Relaxed structures from a DFT study of Nb(CH3)2Cl2 adsorbed on Si-terminated NbSi2(10-12)

They can include metastable forms and reference structures, such as a clean host or a free molecule. Learned potentials proposed many of the starting structures, and made any amorphous part.

A slab (C2Cl2H6Nb28Si60), relaxed in rev-vdW-DF2 with the first 45 atoms held:
98
Lattice="14.3393 0 0 -4.658 10.7008 0 0 0 25" pbc="T T F"
Si 10.837 1.617 6
Si 6.56 2.243 6.037
Si -0.275 5.184 6
Si 9.787 5.81 6.037
Si 2.952 8.751 6
Si -1.325 9.377 6.037
Si 13.782 0.504 6.487
Si 2.67 4.071 6.487
Si 5.897 7.638 6.487
Nb 8.364 0.541 6.881
Si 4.105 1.081 6.863
Nb 11.592 4.108 6.881
Si 7.332 4.648 6.863
Nb 0.479 7.674 6.881
Si 10.559 8.215 6.863
Nb 0.284 2.986 7.313
Nb 3.511 6.553 7.313
Nb 6.738 10.12 7.313
Nb 1.702 0.082 7.744
Nb 4.929 3.648 7.744
Nb 8.156 7.215 7.744
Si 9.119 3.031 7.763
Si -1.993 6.598 7.763
Si 1.234 10.165 7.763
Si 12.238 1.901 8.138
Si 1.126 5.468 8.138
Si 4.353 9.035 8.138
Si 6.803 2.023 8.588
Si 2.526 2.649 8.626
Si 10.03 5.59 8.588
Si 5.753 6.216 8.626
Si -1.082 9.157 8.588
Si 8.981 9.783 8.626
Si 9.748 0.911 9.076
Si -1.364 4.478 9.076
Si 1.863 8.045 9.076
Nb 4.331 0.947 9.47
Si 0.071 1.487 9.451
Nb 7.558 4.514 9.47
Si 3.298 5.054 9.451
Nb 10.785 8.081 9.47
Si 6.525 8.621 9.451
Nb 10.589 3.393 9.901
Nb -0.523 6.96 9.901
Nb 2.704 10.526 9.901
Nb 11.999 0.493 10.311
Nb 0.892 4.058 10.293
Si 8.316 7 10.325
Nb 4.126 7.637 10.312
Si -2.802 10.557 10.323
Si 5.112 3.433 10.361
Si 8.208 2.306 10.746
Si 11.446 5.87 10.699
Si 0.341 9.425 10.703
Si 2.702 2.408 11.242
Si 12.834 3.061 11.17
Si 5.922 5.966 11.241
Si 1.718 6.643 11.166
Si 4.941 10.209 11.169
Si 9.189 9.577 11.271
Si 5.768 1.292 11.722
Si 8.969 4.881 11.665
Si -2.169 8.465 11.7
Nb 0.312 1.381 12.033
Nb 3.509 4.98 11.992
Nb 6.764 8.53 12.013
Si 10.467 1.879 12.21
Si -0.682 5.456 12.178
Si 2.565 9.038 12.177
Nb 3.396 0.186 12.407
Nb 9.838 7.347 12.401
Nb 6.555 3.767 12.581
Nb 0.075 7.975 12.831
Si 1.086 3.825 12.903
Nb 11.208 4.453 12.858
Si 12.266 0.238 12.951
Nb 7.989 0.901 12.965
Si 4.367 7.287 12.968
Si 7.501 6.301 13.074
Si 4.031 2.814 13.242
Si -3.638 9.791 13.215
Si 4.879 9.58 13.535
Si 12.828 2.6 13.575
Si 9.003 3.352 13.566
Si 1.681 6.139 13.569
Si -2.182 6.861 13.609
Si 0.951 10.183 13.732
Nb 5.761 1.749 14.812
H 2.343 2.266 14.841
C 3.39 2.511 15.081
Cl 6.32 4.195 15.147
Cl 8.095 1.318 15.476
H 3.707 1.627 15.684
H 3.433 3.409 15.712
C 5.607 1.774 17.034
H 5.351 0.722 17.27
H 4.808 2.424 17.421
H 6.539 2.02 17.555

A slab (C2Cl2H6Nb28Si60), relaxed in rev-vdW-DF2 with the first 45 atoms held:
98
Lattice="14.3393 0 0 -4.658 10.7008 0 0 0 25" pbc="T T F"
Si 10.837 1.617 6
Si 6.56 2.243 6.037
Si -0.275 5.184 6
Si 9.787 5.81 6.037
Si 2.952 8.751 6
Si -1.325 9.377 6.037
Si 13.782 0.504 6.487
Si 2.67 4.071 6.487
Si 5.897 7.638 6.487
Nb 8.364 0.541 6.881
Si 4.105 1.081 6.863
Nb 11.592 4.108 6.881
Si 7.332 4.648 6.863
Nb 0.479 7.674 6.881
Si 10.559 8.215 6.863
Nb 0.284 2.986 7.313
Nb 3.511 6.553 7.313
Nb 6.738 10.12 7.313
Nb 1.702 0.082 7.744
Nb 4.929 3.648 7.744
Nb 8.156 7.215 7.744
Si 9.119 3.031 7.763
Si -1.993 6.598 7.763
Si 1.234 10.165 7.763
Si 12.238 1.901 8.138
Si 1.126 5.468 8.138
Si 4.353 9.035 8.138
Si 6.803 2.023 8.588
Si 2.526 2.649 8.626
Si 10.03 5.59 8.588
Si 5.753 6.216 8.626
Si -1.082 9.157 8.588
Si 8.981 9.783 8.626
Si 9.748 0.911 9.076
Si -1.364 4.478 9.076
Si 1.863 8.045 9.076
Nb 4.331 0.947 9.47
Si 0.071 1.487 9.451
Nb 7.558 4.514 9.47
Si 3.298 5.054 9.451
Nb 10.785 8.081 9.47
Si 6.525 8.621 9.451
Nb 10.589 3.393 9.901
Nb -0.523 6.96 9.901
Nb 2.704 10.526 9.901
Nb 11.99 0.495 10.301
Si 5.096 3.439 10.348
Nb 0.902 4.054 10.341
Si 8.315 7.006 10.316
Nb 4.122 7.631 10.302
Si -2.808 10.565 10.303
Si 8.227 2.275 10.736
Si 11.455 5.867 10.698
Si 0.364 9.42 10.695
Si 2.807 2.443 11.15
Si 12.838 3.034 11.158
Si 5.959 6.032 11.213
Si 1.747 6.595 11.177
Si 4.932 10.187 11.151
Si 9.173 9.585 11.265
Si 8.991 4.897 11.622
Si 5.713 1.375 11.696
Si -2.183 8.447 11.682
Nb 6.758 8.541 12.041
Nb 0.361 1.37 12.074
Nb 3.554 4.946 12.059
Si -0.716 5.461 12.164
Si 2.553 9.081 12.239
Si 10.437 1.91 12.256
Nb 3.359 0.15 12.385
Nb 6.636 3.817 12.396
Nb 9.824 7.347 12.379
Nb 0.066 7.934 12.767
Si 12.309 0.32 12.93
Nb 11.202 4.458 12.857
Si 4.317 7.478 12.925
Nb 7.943 0.961 12.991
Si 1.099 3.881 13.026
Si 7.528 6.262 13.104
Si -3.664 9.722 13.22
Si 5.111 9.93 13.548
Si 2.774 2.312 13.57
Si 12.98 2.785 13.584
Si 8.929 3.456 13.592
Si 1.739 6.212 13.612
Si -2.189 6.87 13.611
Si 0.874 10.136 13.734
Cl 4.993 4.345 14.184
Nb 5.216 1.827 14.432
Cl 7.559 1.645 15.461
C 0.82 10.138 15.666
H -0.006 9.452 15.9
H 1.787 9.756 16.026
H 5.283 0.359 16.248
C 4.468 2.386 16.497
H 4.002 3.381 16.518
H 3.703 1.663 16.826
H 5.284 2.382 17.24

A slab (C2Cl2H6Nb28Si60), relaxed in rev-vdW-DF2 with the first 45 atoms held:
98
Lattice="14.3393 0 0 -4.658 10.7008 0 0 0 25" pbc="T T F"
Si 10.837 1.617 6
Si 6.56 2.243 6.037
Si -0.275 5.184 6
Si 9.787 5.81 6.037
Si 2.952 8.751 6
Si -1.325 9.377 6.037
Si 13.782 0.504 6.487
Si 2.67 4.071 6.487
Si 5.897 7.638 6.487
Nb 8.364 0.541 6.881
Si 4.105 1.081 6.863
Nb 11.592 4.108 6.881
Si 7.332 4.648 6.863
Nb 0.479 7.674 6.881
Si 10.559 8.215 6.863
Nb 0.284 2.986 7.313
Nb 3.511 6.553 7.313
Nb 6.738 10.12 7.313
Nb 1.702 0.082 7.744
Nb 4.929 3.648 7.744
Nb 8.156 7.215 7.744
Si 9.119 3.031 7.763
Si -1.993 6.598 7.763
Si 1.234 10.165 7.763
Si 12.238 1.901 8.138
Si 1.126 5.468 8.138
Si 4.353 9.035 8.138
Si 6.803 2.023 8.588
Si 2.526 2.649 8.626
Si 10.03 5.59 8.588
Si 5.753 6.216 8.626
Si -1.082 9.157 8.588
Si 8.981 9.783 8.626
Si 9.748 0.911 9.076
Si -1.364 4.478 9.076
Si 1.863 8.045 9.076
Nb 4.331 0.947 9.47
Si 0.071 1.487 9.451
Nb 7.558 4.514 9.47
Si 3.298 5.054 9.451
Nb 10.785 8.081 9.47
Si 6.525 8.621 9.451
Nb 10.589 3.393 9.901
Nb -0.523 6.96 9.901
Nb 2.704 10.526 9.901
Nb 12.005 0.49 10.314
Si 5.086 3.429 10.318
Nb 0.898 4.056 10.306
Si 8.328 6.986 10.347
Nb 4.112 7.631 10.309
Si -2.775 10.564 10.356
Si 8.22 2.305 10.705
Si 11.441 5.867 10.712
Si 0.326 9.434 10.749
Si 2.72 2.408 11.248
Si 12.822 3.082 11.177
Si 5.948 5.988 11.217
Si 1.715 6.651 11.175
Si 9.152 9.506 11.191
Si 4.948 10.2 11.178
Si 5.73 1.314 11.662
Si 8.93 4.915 11.732
Si -2.162 8.45 11.738
Nb 0.29 1.429 11.988
Nb 3.538 4.957 12.012
Nb 6.75 8.506 12.034
Si -0.585 5.434 12.148
Si 10.445 1.868 12.179
Si 2.567 9.021 12.225
Nb 6.597 3.772 12.398
Nb 9.807 7.345 12.533
Nb 3.335 0.209 12.56
Nb 11.182 4.383 12.827
Nb 7.969 0.873 12.861
Si 4.381 7.36 12.944
Si 12.296 0.159 12.963
Si 1.171 3.739 12.971
Nb 0.097 8.02 12.977
Si 4.286 2.717 13.119
Si -3.864 9.985 13.14
Si 7.339 6.208 13.204
Si 1.722 6.075 13.539
Si -2.141 6.564 13.546
Si 12.698 2.48 13.567
Si 8.929 3.261 13.588
Si 4.909 9.715 13.578
Si 1.068 10.517 13.591
H 2.771 1.123 14.434
Nb -2.482 8.726 14.822
C 2.8 0.18 15.062
Cl 9.593 7.708 15.134
Cl -0.059 8.42 15.502
H 1.851 0.32 15.626
H 3.657 0.283 15.741
C -2.683 8.775 17.021
H -3.649 9.223 17.305
H -2.679 7.725 17.362
H -1.866 9.315 17.518

A slab (C2Cl2H6Nb28Si60), relaxed in rev-vdW-DF2 with the first 45 atoms held:
98
Lattice="14.3393 0 0 -4.658 10.7008 0 0 0 25" pbc="T T F"
Si 10.837 1.617 6
Si 6.56 2.243 6.037
Si -0.275 5.184 6
Si 9.787 5.81 6.037
Si 2.952 8.751 6
Si -1.325 9.377 6.037
Si 13.782 0.504 6.487
Si 2.67 4.071 6.487
Si 5.897 7.638 6.487
Nb 8.364 0.541 6.881
Si 4.105 1.081 6.863
Nb 11.592 4.108 6.881
Si 7.332 4.648 6.863
Nb 0.479 7.674 6.881
Si 10.559 8.215 6.863
Nb 0.284 2.986 7.313
Nb 3.511 6.553 7.313
Nb 6.738 10.12 7.313
Nb 1.702 0.082 7.744
Nb 4.929 3.648 7.744
Nb 8.156 7.215 7.744
Si 9.119 3.031 7.763
Si -1.993 6.598 7.763
Si 1.234 10.165 7.763
Si 12.238 1.901 8.138
Si 1.126 5.468 8.138
Si 4.353 9.035 8.138
Si 6.803 2.023 8.588
Si 2.526 2.649 8.626
Si 10.03 5.59 8.588
Si 5.753 6.216 8.626
Si -1.082 9.157 8.588
Si 8.981 9.783 8.626
Si 9.748 0.911 9.076
Si -1.364 4.478 9.076
Si 1.863 8.045 9.076
Nb 4.331 0.947 9.47
Si 0.071 1.487 9.451
Nb 7.558 4.514 9.47
Si 3.298 5.054 9.451
Nb 10.785 8.081 9.47
Si 6.525 8.621 9.451
Nb 10.589 3.393 9.901
Nb -0.523 6.96 9.901
Nb 2.704 10.526 9.901
Nb 11.999 0.493 10.311
Nb 0.892 4.058 10.293
Si 8.316 7 10.325
Nb 4.126 7.637 10.312
Si -2.802 10.557 10.323
Si 5.112 3.433 10.361
Si 8.209 2.306 10.746
Si 11.447 5.87 10.699
Si 0.341 9.425 10.703
Si 2.702 2.408 11.242
Si 12.834 3.061 11.169
Si 5.922 5.965 11.241
Si 1.718 6.643 11.166
Si 4.941 10.209 11.169
Si 9.189 9.577 11.271
Si 5.768 1.292 11.721
Si 8.969 4.88 11.665
Si -2.169 8.465 11.7
Nb 0.312 1.381 12.033
Nb 3.509 4.981 11.992
Nb 6.764 8.531 12.013
Si 10.468 1.878 12.209
Si -0.681 5.456 12.178
Si 2.564 9.039 12.178
Nb 3.396 0.186 12.407
Nb 9.838 7.347 12.401
Nb 6.555 3.767 12.581
Nb 0.075 7.975 12.831
Si 1.087 3.825 12.902
Nb 11.208 4.452 12.857
Si 12.267 0.239 12.951
Nb 7.988 0.901 12.965
Si 4.365 7.29 12.967
Si 7.501 6.302 13.074
Si 4.03 2.814 13.242
Si -3.638 9.791 13.215
Si 4.882 9.584 13.535
Si 12.829 2.601 13.575
Si 9.005 3.35 13.566
Si 1.682 6.14 13.569
Si -2.181 6.862 13.61
Si 0.949 10.184 13.732
Nb 5.758 1.749 14.812
H 2.343 2.267 14.84
C 3.388 2.521 15.081
Cl 6.326 4.194 15.147
Cl 8.091 1.311 15.476
H 3.706 1.648 15.699
H 3.424 3.427 15.702
C 5.596 1.774 17.033
H 5.284 0.735 17.265
H 4.83 2.463 17.418
H 6.536 1.969 17.561

A slab (C2Cl2H6Nb28Si60), relaxed in rev-vdW-DF2 with the first 45 atoms held:
98
Lattice="14.3393 0 0 -4.658 10.7008 0 0 0 25" pbc="T T F"
Si 10.837 1.617 6
Si 6.56 2.243 6.037
Si -0.275 5.184 6
Si 9.787 5.81 6.037
Si 2.952 8.751 6
Si -1.325 9.377 6.037
Si 13.782 0.504 6.487
Si 2.67 4.071 6.487
Si 5.897 7.638 6.487
Nb 8.364 0.541 6.881
Si 4.105 1.081 6.863
Nb 11.592 4.108 6.881
Si 7.332 4.648 6.863
Nb 0.479 7.674 6.881
Si 10.559 8.215 6.863
Nb 0.284 2.986 7.313
Nb 3.511 6.553 7.313
Nb 6.738 10.12 7.313
Nb 1.702 0.082 7.744
Nb 4.929 3.648 7.744
Nb 8.156 7.215 7.744
Si 9.119 3.031 7.763
Si -1.993 6.598 7.763
Si 1.234 10.165 7.763
Si 12.238 1.901 8.138
Si 1.126 5.468 8.138
Si 4.353 9.035 8.138
Si 6.803 2.023 8.588
Si 2.526 2.649 8.626
Si 10.03 5.59 8.588
Si 5.753 6.216 8.626
Si -1.082 9.157 8.588
Si 8.981 9.783 8.626
Si 9.748 0.911 9.076
Si -1.364 4.478 9.076
Si 1.863 8.045 9.076
Nb 4.331 0.947 9.47
Si 0.071 1.487 9.451
Nb 7.558 4.514 9.47
Si 3.298 5.054 9.451
Nb 10.785 8.081 9.47
Si 6.525 8.621 9.451
Nb 10.589 3.393 9.901
Nb -0.523 6.96 9.901
Nb 2.704 10.526 9.901
Nb 12.002 0.477 10.316
Si 5.072 3.414 10.312
Nb 0.89 4.062 10.316
Si 8.332 6.986 10.306
Nb 4.117 7.651 10.306
Si -2.798 10.551 10.318
Si 8.203 2.3 10.732
Si 11.452 5.878 10.724
Si 0.346 9.435 10.722
Si 12.847 3.055 11.151
Si 5.915 5.985 11.197
Si 1.728 6.647 11.176
Si 9.198 9.557 11.219
Si 4.929 10.204 11.229
Si 2.72 2.423 11.258
Si 5.75 1.318 11.72
Si 8.951 4.894 11.719
Si -2.191 8.45 11.72
Nb 0.309 1.363 12.041
Si 10.391 1.89 11.998
Nb 3.521 4.939 12.039
Nb 6.776 8.519 12
Si -0.651 5.482 12.224
Si 2.637 9.018 12.318
Nb 3.371 0.196 12.399
Nb 6.564 3.776 12.383
Nb 9.794 7.338 12.402
Si 1.136 3.866 12.942
Nb 11.2 4.415 12.865
Si 4.445 7.402 12.906
Nb 0.066 8.022 12.879
Si 12.243 0.404 12.987
Nb 8.073 0.969 13.022
Si 7.324 6.242 13.143
Si 4.215 2.631 13.202
Si -3.721 9.774 13.207
Si 13.054 2.794 13.565
Si 1.806 6.293 13.588
Si -2.21 6.849 13.612
Si 1.022 10.407 13.56
Si 8.729 3.551 13.829
Si 5.536 9.953 13.828
Nb 10.59 1.898 14.541
H 8.763 5.431 15.496
H 6.313 8.342 15.549
Cl 8.341 1.045 15.557
C 8.587 4.347 15.585
C 5.59 9.169 15.571
H 4.593 8.77 15.816
H 7.578 4.173 15.988
H 9.328 3.947 16.296
H 5.877 9.894 16.344
Cl 11.602 1.921 16.687
